Relaxed structures from a DFT study of one HCl molecule in porous organosilicate glass (SiCOH) with two methyl groups to three Si (modelled as Si27C18O45H54)

They can include metastable forms, forms that only their symmetry keeps from distorting, and reference structures, such as a clean host or a free molecule. Many lattices were held, and may come from another functional. Learned potentials proposed many of the starting structures, and made any amorphous part.

A cell of the film with one added HCl (18 C, 1 Cl, 55 H, 45 O and 27 Si atoms), relaxed in r2SCAN+rVV10:
146
Lattice="12.8993 0.5674 -0.1927 0.5635 13.8189 0.6323 -0.2116 0.6282 13.1266" pbc="T T T"
H 8.241 2.726 0.024
Si 7.628 0.377 0.205
O 0.841 2.928 0.478
H 3.855 0.461 0.636
O 10.173 6.673 0.581
C 7.646 2.134 0.727
H 6.642 2.563 0.779
O 1.12 12.282 0.832
O 6.99 10.732 1.008
O 9.66 13.521 1.063
O 2.029 6.033 1.244
O 0.829 0.613 1.725
H 8.111 2.233 1.714
H 3.451 4.876 1.716
O 10.999 11.344 1.677
O 7.103 13.319 1.674
Si 0.527 2.184 1.871
Cl 4.533 4.185 1.912
O 12.444 6.628 1.924
H 4.316 11.863 1.877
O 11.877 3.029 2.091
Si 10.814 6.608 2.075
Si 10.659 12.868 2.147
H 0.993 8.81 2.232
Si 6.742 11.812 2.195
O 12.033 13.705 2.2
Si 0.748 12.938 2.272
Si 1.077 6.395 2.535
O 10.407 5.165 2.728
C 4.99 11.744 2.732
H 10.61 8.945 2.806
O 1.475 2.8 3.038
C 1.284 8.141 3.048
C 10.201 7.981 3.126
H 9.11 8.052 3.083
H 4.774 10.779 3.202
Si 11.205 3.89 3.301
H 2.322 8.354 3.323
O 7.758 11.431 3.413
H 2.424 11.596 3.461
H 4.775 12.533 3.46
H 0.801 10.92 3.632
C 1.373 11.853 3.613
O 9.984 12.857 3.614
H 7.251 2.833 3.68
O 1.541 5.379 3.72
H 0.653 8.366 3.914
H 5.65 2.185 4.063
O 10.186 2.96 4.127
Si 1.145 3.889 4.207
H 10.487 7.816 4.171
O 12.43 4.381 4.271
Si 8.708 12.25 4.45
C 6.624 2.447 4.488
H 12.596 1.159 4.636
H 1.272 12.329 4.592
H 11.887 13.809 4.849
O 7.829 13.486 5.035
H 2.397 0.552 5.098
H 6.462 3.267 5.197
Si 7.388 1 5.326
Si 10.388 1.922 5.381
H 9.872 10.301 5.376
O 1.949 3.551 5.548
C 12.245 14.491 5.623
O 8.965 1.219 5.654
H 3.915 1.094 5.836
C 9.33 11.158 5.786
C 2.859 0.884 6.034
H 8.508 10.782 6.403
H 10.012 11.715 6.437
H 12.514 13.911 6.512
O 6.646 0.722 6.745
Si 2.007 2.376 6.687
O 10.775 2.786 6.696
H 12.24 5.5 6.813
O 0.481 2.004 7.1
H 3.375 13.878 7.384
Si 12.052 3.197 7.609
C 12.167 5.024 7.796
H 7.99 3.36 7.9
O 2.751 3.023 7.973
Si 6.584 1.356 8.239
H 11.283 5.427 8.302
O 5.175 2.139 8.403
H 8.941 2.021 8.546
H 11.955 12.389 8.49
C 7.968 2.516 8.598
H 0.147 4.732 8.578
O 11.841 2.451 9.043
Si 3.817 2.64 9.134
H 10.32 12.354 9.185
C 11.346 12.699 9.346
H 11.341 13.794 9.377
H 7.843 2.914 9.612
H 4.483 4.956 9.564
O 7.187 13.918 9.905
O 3.203 1.411 10.012
C 4.135 4.12 10.179
H 9.467 5.856 10.244
Si 12.044 2.637 10.636
H 3.221 4.435 10.694
O 12.273 10.39 10.781
H 4.9 3.92 10.937
H 8.435 7.108 10.95
Si 12.034 12.01 10.898
O -0.028 3.465 11.056
H 3.534 7.398 11.079
H 7.354 9.146 11.146
H 9.784 3.45 11.161
C 9.102 6.275 11.187
H 9.899 1.69 11.333
O 0.063 0.881 11.419
Si 6.945 13.552 11.449
C 10.425 2.635 11.509
O 11.291 8.058 11.532
O 0.563 12.119 11.467
O 7.069 0.885 11.743
H 8.51 5.508 11.696
O 7.611 12.113 11.733
O 5.371 13.468 11.802
H 5.801 9.551 11.884
O 1.189 5.581 12.028
Si 12.263 9.276 11.957
Si 4.019 14.351 11.993
C 6.863 9.39 12.093
Si 10.495 6.824 12.247
C 3.518 7.227 12.159
O 10.999 12.24 12.155
O 2.817 13.267 12.159
Si 0.106 4.424 12.346
H 4.182 6.387 12.384
O 0.856 8.178 12.439
Si 1.226 13.251 12.405
O 11.557 5.615 12.496
H 10.557 2.741 12.593
Si 1.817 6.904 12.744
H 3.919 8.118 12.651
C 3.56 1.643 12.824
H 4.429 2.306 12.758
H 6.959 8.531 12.764
Si 7.605 10.9 12.817
H 2.671 2.279 12.884
O 9.156 10.623 13.223
O 11.702 9.992 13.317
Si 10.639 11.225 13.377

A cell of the film with one added HCl (18 C, 1 Cl, 55 H, 45 O and 27 Si atoms), relaxed in r2SCAN+rVV10:
146
Lattice="12.8993 0.5674 -0.1927 0.5635 13.8189 0.6323 -0.2116 0.6282 13.1266" pbc="T T T"
H 8.161 2.71 0.074
O 0.854 2.901 0.451
H 3.89 0.435 0.628
O 10.225 6.727 0.593
C 7.599 2.085 0.776
O 1.071 12.321 0.787
Si 8.156 14.16 0.835
H 6.591 2.495 0.879
O 7.033 10.661 1.004
O 9.626 13.489 1.054
O 2.014 6.063 1.255
O 7.065 13.258 1.64
O 0.797 0.617 1.73
H 8.096 2.157 1.749
O 11.003 11.336 1.655
H 4.314 11.774 1.807
Si 0.521 2.195 1.858
O 12.461 6.687 1.994
O 11.875 3.075 2.064
Si 10.836 6.659 2.103
Si 10.639 12.851 2.135
Si 6.734 11.749 2.172
Si 0.712 12.947 2.244
O 11.997 13.714 2.184
H 1.06 8.828 2.309
Si 1.117 6.409 2.568
O 10.418 5.209 2.738
C 4.972 11.649 2.674
H 10.57 8.992 2.824
O 1.478 2.806 3.02
C 10.177 8.021 3.14
C 1.354 8.143 3.112
H 9.085 8.069 3.083
H 4.755 10.675 3.125
Si 11.208 3.919 3.29
H 2.397 8.344 3.375
O 7.731 11.415 3.418
H 2.386 11.566 3.393
H 4.733 12.425 3.408
H 0.756 10.91 3.576
C 1.341 11.835 3.561
O 9.972 12.821 3.603
H 7.216 2.86 3.696
O 1.562 5.373 3.746
H 0.737 8.364 3.989
H 5.613 2.228 4.113
O 10.18 2.983 4.099
Si 1.152 3.882 4.204
H 10.452 7.866 4.189
O 12.437 4.378 4.269
Si 8.683 12.246 4.444
C 6.603 2.472 4.513
H 1.258 12.301 4.547
H 12.589 1.183 4.614
H 11.881 13.826 4.843
O 7.819 13.512 4.991
H 2.35 0.482 5.165
H 6.477 3.28 5.242
Si 7.38 1.006 5.311
Si 10.378 1.948 5.357
H 9.806 10.299 5.421
O 1.954 3.509 5.539
O 8.956 1.24 5.625
C 12.238 14.518 5.609
C 9.27 11.171 5.808
H 3.875 1.022 5.893
C 2.815 0.837 6.092
H 8.429 10.814 6.412
H 9.947 11.719 6.471
H 12.509 13.948 6.504
O 6.656 0.693 6.733
Si 1.985 2.359 6.704
O 10.752 2.82 6.671
H 12.233 5.527 6.772
O 0.453 2.024 7.122
H 3.315 13.853 7.467
Si 12.016 3.238 7.598
C 12.136 5.066 7.76
H 7.984 3.336 7.874
O 2.742 3.015 7.979
Si 6.583 1.335 8.224
H 11.242 5.483 8.236
O 5.17 2.117 8.367
H 8.939 2.012 8.542
H 11.927 12.357 8.454
C 7.961 2.501 8.583
H 0.105 4.781 8.557
Cl 9.786 8.963 8.77
O 11.777 2.514 9.039
Si 3.828 2.629 9.12
H 10.302 12.293 9.163
C 11.319 12.669 9.309
H 11.291 13.764 9.324
H 4.517 4.942 9.527
H 7.829 2.914 9.59
H 10.465 8.635 9.824
O 7.175 13.904 9.899
O 3.225 1.405 10.011
C 4.179 4.11 10.154
H 9.494 5.841 10.284
Si 12.033 2.677 10.626
H 3.283 4.435 10.693
O 12.31 10.399 10.762
H 4.965 3.904 10.889
Si 12.034 12.017 10.862
O -0.042 3.509 11.038
H 8.438 7.064 10.999
H 3.611 7.379 11.131
H 7.418 9.159 11.08
H 9.773 3.447 11.206
C 9.137 6.257 11.232
O 0.084 0.922 11.36
H 9.929 1.692 11.385
O 0.551 12.158 11.416
Si 6.939 13.539 11.444
C 10.44 2.649 11.546
O 11.282 8.102 11.494
O 7.041 0.889 11.736
O 7.629 12.116 11.744
H 8.585 5.476 11.764
H 5.85 9.533 11.805
O 5.364 13.433 11.795
Si 12.308 9.292 11.942
O 1.272 5.563 12.033
C 6.91 9.375 12.025
Si 4.024 14.336 11.986
O 11.012 12.235 12.132
O 2.807 13.27 12.149
C 3.565 7.241 12.216
Si 0.151 4.442 12.339
Si 10.529 6.853 12.265
O 0.88 8.15 12.391
Si 1.21 13.282 12.366
O 11.633 5.69 12.519
H 4.236 6.42 12.483
H 10.591 2.763 12.626
H 4.437 2.292 12.738
H 3.938 8.153 12.691
H 7.003 8.504 12.681
C 3.574 1.623 12.822
Si 1.856 6.899 12.771
Si 7.638 10.871 12.791
H 2.677 2.246 12.894
O 9.192 10.59 13.183
O 11.75 10.001 13.303
Si 10.663 11.218 13.353

A cell of the film with one added HCl (18 C, 1 Cl, 55 H, 45 O and 27 Si atoms), relaxed in r2SCAN+rVV10:
146
Lattice="12.8993 0.5674 -0.1927 0.5635 13.8189 0.6323 -0.2116 0.6282 13.1266" pbc="T T T"
H 8.197 2.708 0.056
O 0.853 2.916 0.423
H 3.856 0.437 0.607
O 10.139 6.668 0.556
C 7.629 2.101 0.768
O 1.083 12.326 0.773
H 6.622 2.52 0.857
Si 8.176 14.165 0.864
O 7.023 10.693 1.058
O 9.645 13.493 1.088
O 1.906 6.091 1.219
O 0.836 0.628 1.702
H 8.12 2.193 1.742
O 11.043 11.346 1.671
O 7.087 13.286 1.698
Si 0.532 2.201 1.828
H 4.341 11.806 1.923
O 11.878 3.045 2.03
O 12.362 6.678 1.984
Si 10.736 6.604 2.071
Si 6.762 11.777 2.237
Si 10.678 12.86 2.153
Si 0.744 12.959 2.231
O 12.032 13.731 2.188
H 0.935 8.847 2.283
Si 1.016 6.427 2.538
O 10.359 5.135 2.689
H 10.371 8.924 2.788
C 5.013 11.686 2.779
O 1.471 2.829 2.996
H 8.936 7.93 3.074
C 10.03 7.937 3.114
C 1.237 8.163 3.083
Si 11.189 3.878 3.248
H 4.802 10.717 3.242
H 2.278 8.371 3.346
H 2.42 11.572 3.377
O 7.788 11.433 3.457
H 4.789 12.47 3.51
H 0.786 10.934 3.582
C 1.379 11.854 3.551
O 10.035 12.832 3.634
H 7.306 2.864 3.736
O 1.492 5.401 3.716
H 0.618 8.374 3.962
O 10.196 2.905 4.063
H 5.693 2.253 4.151
Si 1.117 3.902 4.175
O 12.402 4.363 4.236
H 10.325 7.793 4.159
H 1.312 12.331 4.533
Si 8.75 12.258 4.478
C 6.685 2.488 4.554
H 12.629 1.158 4.651
O 7.897 13.527 5.035
H 11.921 13.771 4.984
H 2.383 0.542 5.068
H 6.57 3.303 5.277
Si 7.439 1.017 5.36
Si 10.422 1.947 5.37
H 9.888 10.314 5.443
O 1.921 3.545 5.515
O 9.012 1.25 5.714
C 12.292 14.511 5.699
H 3.899 1.071 5.819
C 9.349 11.182 5.836
C 2.839 0.874 6.007
Cl 8.974 5.517 6.23
H 9.727 4.471 6.405
H 8.518 10.82 6.449
H 10.03 11.74 6.488
O 10.793 2.946 6.619
H 12.586 14.002 6.621
Si 2.003 2.377 6.658
O 6.695 0.694 6.767
H 12.348 5.571 6.807
O 0.482 2.014 7.109
H 3.341 13.872 7.361
Si 12.075 3.271 7.591
C 12.273 5.089 7.787
O 2.776 3.016 7.931
H 7.951 3.374 7.968
Si 6.606 1.33 8.259
H 11.43 5.539 8.319
O 5.185 2.1 8.388
H 0.284 4.739 8.546
H 11.867 12.413 8.465
H 8.954 2.043 8.565
C 7.967 2.509 8.639
O 11.771 2.52 9.002
Si 3.83 2.628 9.102
H 10.248 12.389 9.195
C 11.28 12.727 9.334
H 11.282 13.822 9.366
H 4.509 4.943 9.509
H 7.841 2.876 9.664
O 7.204 13.892 9.926
O 3.2 1.412 9.987
C 4.158 4.116 10.134
H 9.504 5.85 10.205
Si 12.019 2.665 10.598
H 3.249 4.442 10.65
O 12.224 10.409 10.732
O 12.841 4.061 10.826
H 4.927 3.918 10.889
H 8.436 7.065 10.915
Si 11.996 12.026 10.868
H 3.601 7.36 11.144
H 9.757 3.428 11.19
C 9.123 6.249 11.151
H 7.391 9.125 11.181
O 0.064 0.901 11.321
H 9.912 1.668 11.34
O 0.534 12.132 11.415
C 10.424 2.623 11.512
O 11.268 8.074 11.514
Si 6.937 13.528 11.467
H 8.547 5.463 11.648
O 7.594 12.09 11.77
O 5.354 13.451 11.784
Si 12.26 9.289 11.905
H 5.835 9.498 11.929
O 1.203 5.588 11.993
Si 4.006 14.342 11.962
C 6.9 9.356 12.131
O 10.99 12.256 12.148
O 2.796 13.266 12.113
Si 10.49 6.83 12.229
C 3.526 7.218 12.226
Si 0.112 4.443 12.314
O 0.861 8.191 12.319
Si 1.202 13.269 12.344
O 7.611 14.681 12.403
O 11.576 5.644 12.499
H 4.166 6.376 12.505
H 10.583 2.72 12.593
H 4.425 2.284 12.721
Si 1.793 6.921 12.736
H 3.912 8.116 12.716
C 3.553 1.627 12.799
H 7.018 8.497 12.799
H 2.663 2.262 12.867
Si 7.625 10.876 12.852
O 9.183 10.62 13.24
O 11.737 10.006 13.282
Si 10.666 11.229 13.37

A cell of the film with one added HCl (18 C, 1 Cl, 55 H, 45 O and 27 Si atoms), relaxed in r2SCAN+rVV10:
146
Lattice="12.8993 0.5674 -0.1927 0.5635 13.8189 0.6323 -0.2116 0.6282 13.1266" pbc="T T T"
H 8.174 2.747 0.07
Si 7.593 0.382 0.199
O 0.848 2.915 0.481
H 3.817 0.398 0.61
O 10.149 6.619 0.608
C 7.613 2.123 0.773
O 1.138 12.266 0.806
H 6.611 2.548 0.878
H 8.354 6.148 0.94
O 7.047 10.701 1.017
O 9.628 13.522 1.028
O 2.014 6.079 1.239
Cl 7.144 5.825 1.292
O 7.072 13.298 1.647
O 0.803 0.596 1.714
H 8.112 2.199 1.745
O 10.923 11.321 1.654
H 4.319 11.786 1.805
Si 0.523 2.17 1.87
O 12.446 6.638 1.927
O 11.876 3.034 2.09
Si 10.831 6.603 2.106
Si 10.626 12.859 2.108
O 12.015 13.671 2.137
Si 6.738 11.79 2.181
Si 0.734 12.917 2.24
H 0.979 8.81 2.306
Si 1.092 6.391 2.541
C 4.975 11.681 2.676
O 10.422 5.169 2.769
H 10.549 8.953 2.777
O 1.48 2.769 3.041
H 9.086 8.007 3.093
C 10.18 7.983 3.123
C 1.274 8.124 3.107
H 4.769 10.71 3.138
Si 11.214 3.878 3.317
H 2.308 8.345 3.39
O 7.728 11.461 3.436
H 2.39 11.55 3.426
H 4.724 12.463 3.4
H 0.756 10.91 3.62
C 1.346 11.831 3.587
O 9.966 12.879 3.581
H 7.332 2.912 3.719
O 1.535 5.354 3.717
H 0.637 8.322 3.976
H 5.705 2.337 4.124
O 10.19 2.945 4.131
Si 1.155 3.865 4.206
H 10.484 7.852 4.167
O 12.443 4.349 4.289
Si 8.69 12.304 4.441
C 6.701 2.544 4.531
H 12.613 1.154 4.639
H 1.266 12.318 4.562
H 11.899 13.807 4.856
O 7.827 13.564 5.001
H 2.42 0.506 5.156
Si 7.41 1.047 5.333
H 6.598 3.355 5.26
Si 10.408 1.919 5.393
H 9.866 10.383 5.404
O 1.971 3.525 5.541
C 12.262 14.488 5.63
O 8.989 1.214 5.685
C 9.316 11.242 5.8
H 3.939 1.072 5.873
C 2.885 0.867 6.08
H 8.496 10.869 6.421
H 9.993 11.814 6.443
H 12.534 13.905 6.516
O 6.651 0.751 6.74
Si 2.03 2.371 6.701
O 10.802 2.801 6.694
H 12.264 5.509 6.832
O 0.506 2.005 7.126
H 3.406 13.88 7.454
Si 12.072 3.204 7.62
C 12.184 5.03 7.812
H 8.022 3.368 7.922
O 2.779 3.037 7.975
Si 6.606 1.371 8.242
H 11.294 5.429 8.311
O 5.208 2.173 8.417
H 8.974 2.019 8.545
H 11.904 12.361 8.472
C 8.001 2.515 8.608
H 0.158 4.742 8.603
O 11.84 2.457 9.05
Si 3.836 2.644 9.141
H 10.276 12.342 9.181
C 11.306 12.68 9.331
H 11.309 13.776 9.353
H 7.88 2.901 9.627
H 4.459 4.962 9.609
O 7.191 13.924 9.899
O 3.228 1.388 9.986
C 4.13 4.109 10.213
H 9.446 5.916 10.232
Si 12.053 2.637 10.642
H 3.215 4.401 10.738
O 12.243 10.378 10.766
Si 12.003 11.998 10.881
H 4.906 3.912 10.96
H 8.399 7.095 11.036
O -0.015 3.463 11.062
H 3.564 7.362 11.085
H 7.291 9.22 11.05
H 9.793 3.441 11.173
C 9.095 6.269 11.207
O 0.078 0.877 11.409
H 9.917 1.682 11.35
O 0.531 12.116 11.439
Si 6.947 13.568 11.446
C 10.439 2.63 11.523
O 11.28 8.052 11.561
O 7.017 0.937 11.736
H 8.535 5.458 11.683
H 5.752 9.76 11.728
O 7.669 12.166 11.766
O 5.371 13.426 11.78
Si 12.271 9.271 11.949
O 1.202 5.578 12.038
C 6.78 9.482 11.982
Si 4.017 14.311 11.959
O 10.979 12.226 12.146
O 2.81 13.229 12.098
C 3.535 7.22 12.169
Si 10.501 6.804 12.256
Si 0.124 4.421 12.352
H 4.197 6.387 12.423
O 0.868 8.176 12.386
Si 1.222 13.234 12.374
O 11.569 5.607 12.504
H 10.571 2.739 12.607
H 3.935 8.121 12.643
H 6.745 8.599 12.626
C 3.535 1.591 12.803
H 4.407 2.252 12.75
Si 1.829 6.91 12.752
Si 7.614 10.9 12.787
H 2.641 2.221 12.852
O 9.161 10.538 13.154
O 11.72 9.991 13.313
Si 10.62 11.194 13.353

A cell of the film with one added HCl (18 C, 1 Cl, 55 H, 45 O and 27 Si atoms), relaxed in r2SCAN+rVV10:
146
Lattice="12.8993 0.5674 -0.1927 0.5635 13.8189 0.6323 -0.2116 0.6282 13.1266" pbc="T T T"
H 8.149 2.742 0.057
Si 7.576 0.377 0.197
O 0.83 2.913 0.45
H 3.855 0.458 0.629
O 10.222 6.739 0.611
C 7.586 2.124 0.762
O 1.065 12.309 0.797
H 6.578 2.538 0.863
O 7.038 10.7 1.014
O 9.612 13.528 1.043
O 2.018 6.066 1.256
O 7.054 13.297 1.645
O 0.783 0.619 1.721
H 8.082 2.201 1.735
O 10.949 11.351 1.656
H 4.298 11.801 1.78
Si 0.508 2.196 1.855
O 12.466 6.683 1.995
O 11.864 3.073 2.073
Si 10.841 6.663 2.117
Si 10.611 12.874 2.128
Si 6.716 11.788 2.175
Si 0.698 12.947 2.247
O 11.983 13.714 2.179
H 1.061 8.827 2.315
Si 1.121 6.408 2.571
O 10.419 5.214 2.749
C 4.948 11.684 2.654
H 10.581 8.997 2.834
O 1.474 2.805 3.011
C 1.355 8.143 3.118
H 9.106 8.068 3.129
H 4.732 10.713 3.109
C 10.199 8.026 3.163
Si 11.207 3.922 3.3
H 2.398 8.343 3.38
O 7.694 11.459 3.438
H 2.369 11.578 3.413
H 4.699 12.464 3.381
H 0.74 10.919 3.594
C 1.322 11.846 3.575
O 9.937 12.862 3.594
H 7.206 2.907 3.705
O 1.568 5.37 3.746
H 0.739 8.362 3.995
H 5.6 2.29 4.132
O 10.178 2.994 4.115
Si 1.157 3.878 4.2
H 10.497 7.877 4.207
O 12.442 4.378 4.272
Si 8.653 12.298 4.449
C 6.594 2.528 4.527
H 12.569 1.165 4.636
H 1.234 12.318 4.557
H 11.847 13.831 4.846
O 7.793 13.57 4.989
H 2.373 0.471 5.17
Si 7.359 1.054 5.321
H 6.478 3.338 5.254
Si 10.368 1.957 5.372
O 1.963 3.499 5.53
H 9.787 10.367 5.454
O 8.936 1.272 5.646
C 12.209 14.51 5.621
C 9.247 11.243 5.826
H 3.894 1.028 5.892
C 2.836 0.835 6.095
H 8.41 10.894 6.439
H 9.923 11.807 6.477
H 12.466 13.928 6.512
O 6.628 0.737 6.738
Si 1.993 2.353 6.698
O 10.759 2.823 6.686
H 12.238 5.522 6.788
O 0.461 2.009 7.109
H 3.346 13.854 7.473
Si 12.035 3.227 7.603
C 12.166 5.054 7.775
H 8.01 3.344 7.904
O 2.735 3.02 7.976
Si 6.572 1.363 8.237
H 11.286 5.468 8.278
O 5.174 2.169 8.395
H 11.882 12.342 8.456
H 8.938 1.996 8.56
C 7.97 2.503 8.604
H 0.15 4.763 8.551
Cl 9.653 9.096 8.901
O 11.808 2.495 9.042
Si 3.811 2.649 9.131
H 10.266 12.31 9.187
C 11.29 12.674 9.315
H 11.277 13.77 9.316
H 7.843 2.907 9.615
H 4.449 4.971 9.553
H 10.385 8.713 9.9
O 7.146 13.922 9.899
O 3.216 1.409 10.007
C 4.122 4.131 10.174
H 9.45 5.912 10.282
Si 12.031 2.685 10.631
H 3.214 4.437 10.706
O 12.303 10.417 10.778
H 4.905 3.939 10.915
Si 12.013 12.033 10.869
O -0.052 3.523 11.036
H 8.397 7.101 11.056
H 3.582 7.403 11.119
H 7.341 9.183 11.086
H 9.765 3.468 11.168
C 9.108 6.294 11.249
O 0.075 0.942 11.405
H 9.912 1.714 11.367
O 0.526 12.188 11.414
Si 6.921 13.56 11.446
C 10.424 2.67 11.525
O 11.268 8.124 11.509
O 7.017 0.919 11.732
O 7.624 12.144 11.747
H 8.575 5.491 11.767
H 5.79 9.611 11.818
O 5.349 13.442 11.806
O 1.248 5.58 12.034
Si 12.296 9.311 11.959
C 6.846 9.419 12.033
Si 4.008 14.345 11.988
O 10.992 12.25 12.139
C 3.548 7.252 12.202
O 2.792 13.279 12.151
Si 0.13 4.455 12.338
Si 10.512 6.874 12.276
O 0.867 8.165 12.411
Si 1.197 13.293 12.379
O 11.61 5.7 12.511
H 4.218 6.423 12.451
H 10.561 2.795 12.606
H 4.423 2.301 12.738
H 3.931 8.155 12.685
H 6.912 8.548 12.692
C 3.553 1.641 12.818
Si 1.844 6.91 12.773
Si 7.619 10.896 12.792
H 2.661 2.272 12.877
O 9.174 10.586 13.163
O 11.734 10.021 13.317
Si 10.636 11.228 13.355

A cell of the film with one added HCl (18 C, 1 Cl, 55 H, 45 O and 27 Si atoms), relaxed in r2SCAN+rVV10:
146
Lattice="12.8993 0.5674 -0.1927 0.5635 13.8189 0.6323 -0.2116 0.6282 13.1266" pbc="T T T"
Si 7.658 0.362 0.187
C 7.576 2.183 0.432
O 0.843 2.952 0.486
O 10.133 6.657 0.541
H 3.89 0.431 0.623
H 6.567 2.515 0.694
O 1.156 12.328 0.878
O 6.916 10.877 0.99
O 9.716 13.622 1.132
H 8.254 2.506 1.229
O 1.945 6.138 1.259
O 11.052 11.41 1.626
O 0.876 0.663 1.771
O 7.168 13.401 1.79
Si 0.539 2.232 1.891
O 12.375 6.659 1.943
Si 10.749 6.601 2.048
O 11.882 3.048 2.103
H 4.356 12 2.078
Si 10.718 12.908 2.172
H 0.855 8.875 2.266
Si 6.787 11.881 2.262
Si 0.801 12.986 2.32
O 12.087 13.747 2.253
Si 1.007 6.46 2.549
O 10.364 5.153 2.707
H 10.418 8.935 2.746
C 5.068 11.844 2.896
O 1.474 2.883 3.049
H 8.977 7.962 3.066
C 10.071 7.955 3.086
C 1.151 8.209 3.083
Si 11.187 3.903 3.304
H 7.258 2.286 3.357
H 2.176 8.453 3.378
H 4.849 10.873 3.351
O 7.863 11.386 3.38
H 2.489 11.66 3.513
O 10.061 12.832 3.645
H 0.875 10.962 3.669
C 1.434 11.903 3.658
H 4.907 12.619 3.652
O 1.477 5.461 3.751
H 5.659 1.78 3.92
H 0.496 8.409 3.938
O 10.18 2.963 4.135
H 10.385 7.819 4.127
C 6.649 2.11 4.249
Si 1.112 3.961 4.22
O 12.398 4.417 4.279
Si 8.85 12.091 4.469
H 1.321 12.374 4.638
H 12.611 1.195 4.663
H 6.532 3.069 4.765
H 11.919 13.826 4.884
H 2.366 0.613 5.041
H 10.16 10.12 5.091
Si 7.439 0.855 5.338
O 7.985 13.218 5.25
Si 10.397 1.941 5.399
O 1.923 3.616 5.559
C 9.555 10.857 5.626
O 8.978 1.233 5.689
C 12.265 14.519 5.653
H 3.896 1.139 5.766
C 2.842 0.931 5.974
H 8.767 10.328 6.17
H 10.191 11.351 6.367
H 12.537 13.952 6.548
O 6.638 0.734 6.744
Si 2.013 2.417 6.671
O 10.788 2.822 6.705
H 12.224 5.54 6.831
O 0.5 2.045 7.127
H 3.366 13.915 7.314
Si 12.061 3.234 7.623
C 12.167 5.061 7.813
O 2.816 3.025 7.941
H 8.043 3.278 7.994
Si 6.607 1.293 8.265
H 11.287 5.458 8.331
O 5.21 2.082 8.484
H 12.111 12.474 8.486
H 8.978 1.904 8.584
H 0.153 4.775 8.585
C 8.012 2.411 8.663
O 11.849 2.486 9.056
Si 3.833 2.63 9.14
H 10.432 12.532 9.054
C 11.461 12.807 9.302
Cl 8.827 10.169 9.389
H 11.533 13.899 9.363
H 4.531 4.939 9.55
H 7.903 2.777 9.69
O 7.201 13.806 9.882
O 3.166 1.426 10.014
C 4.153 4.121 10.171
H 9.524 5.78 10.219
H 8.209 11.017 10.161
Si 12.053 2.665 10.65
H 3.235 4.463 10.661
O 12.233 10.42 10.729
H 8.532 7.131 10.769
H 4.899 3.919 10.948
Si 12.011 12.037 10.869
O 0.004 3.479 11.069
C 9.124 6.277 11.109
H 3.544 7.427 11.136
H 9.804 3.507 11.17
H 9.901 1.742 11.332
O 0.042 0.883 11.43
Si 6.907 13.413 11.411
C 10.433 2.683 11.519
O 11.274 8.069 11.505
H 7.355 8.832 11.546
O 0.531 12.101 11.546
H 8.456 5.578 11.622
O 7.442 11.887 11.614
O 5.336 13.448 11.752
Si 12.23 9.306 11.907
O 1.19 5.619 12.047
Si 3.996 14.342 11.974
O 10.914 12.26 12.08
O 2.795 13.266 12.148
Si 10.486 6.828 12.21
C 3.495 7.28 12.218
H 5.784 9.308 12.198
Si 0.117 4.453 12.352
O 0.827 8.224 12.386
C 6.848 9.222 12.432
Si 1.209 13.259 12.435
O 7.687 14.441 12.393
O 11.556 5.629 12.481
H 4.159 6.452 12.482
H 10.557 2.783 12.604
H 7.671 3.324 12.642
H 4.448 2.276 12.727
H 3.872 8.185 12.703
C 3.576 1.619 12.816
Si 1.78 6.961 12.771
H 2.689 2.256 12.897
Si 7.536 10.851 12.893
H 6.972 8.498 13.243
O 11.646 10.025 13.258
O 9.101 10.725 13.29
Si 10.611 11.277 13.343
